Relaxed point defects in Bi3NbO7 (C2221)

Each is one defect in a periodic cell, named by the atoms that it adds and removes. Nearby atoms may have rearranged, and its site needn't be the most stable one. Unless it was free, the lattice is the bulk crystal's, which may come from another functional.

Co in place of one Bi atom (Bi17CoNb6O42, charge -3, atomic moments summing to 1.1 μB), loosely relaxed in r2SCAN:
66
Lattice="3.9405 -5.4571 -7.6116 3.9405 5.4571 -7.6116 7.8811 0 7.6116" pbc="T T T"
Bi 7.517 -0.038 -11.372
Nb 11.699 0.076 -11.269
O 7.803 -1.547 -9.781
Co 10.051 1.224 -9.555
Bi 6.175 2.845 -9.567
Bi 5.757 -2.653 -9.508
O 7.949 1.429 -9.365
O 5.105 1.533 -8.011
O 6.224 -4.173 -7.877
Nb 11.808 0.051 -7.764
O 10.119 1.243 -7.72
Nb 3.998 0.013 -7.603
Bi 8.172 0.084 -7.538
O 5.365 -1.307 -7.267
O 10.233 -1.312 -7.339
O 6.332 4.16 -7.288
O 3.966 -3.874 -5.997
O 7.886 1.562 -5.953
Bi 9.782 -2.822 -5.768
O 11.834 0.549 -5.728
O 3.908 0.595 -5.695
Bi 5.797 2.676 -5.712
Bi 5.992 -2.809 -5.635
Bi 9.955 2.695 -5.638
O 7.951 -1.473 -5.476
O 4.009 4.015 -5.544
O 2.788 -1.556 -4.184
O 10.623 -1.525 -4.173
O 13.429 -1.285 -4.068
O 5.564 -1.192 -4.112
O 6.731 3.892 -4.141
O 9.544 4.233 -4.052
Nb 11.755 0.044 -3.851
Bi 7.461 -0.088 -3.767
O 6.08 -4.312 -3.75
Nb 3.89 0 -3.744
O 9.286 -4.101 -3.46
O 10.386 1.341 -3.49
O 13.369 1.286 -3.467
O 2.476 1.35 -3.47
O 5.43 1.324 -3.442
O 12.006 4.057 -2.172
Bi 9.932 -2.546 -1.961
O 8.039 -1.259 -2.045
O 11.79 -0.614 -1.896
O 3.825 -0.529 -1.866
Bi 5.988 2.875 -1.946
O 8.117 4.529 -1.899
O 11.75 -3.966 -1.771
Bi 9.749 2.857 -1.79
O 7.881 1.636 -1.703
O 9.083 -3.937 -0.366
O 5.158 1.491 -0.377
O 10.143 1.193 -0.249
Bi 8.222 0.06 -0.072
Bi 0.398 0.085 -0.039
Nb 4.025 -0.011 0.091
O 10.246 -1.331 0.287
O 9.291 4.097 0.327
O 5.355 -1.271 0.495
O 7.916 1.602 1.711
Bi 9.773 -2.849 1.833
O 3.886 0.663 1.94
Bi 9.931 2.693 1.921
O 7.95 -1.494 2.086
Bi 7.519 -0.069 3.799
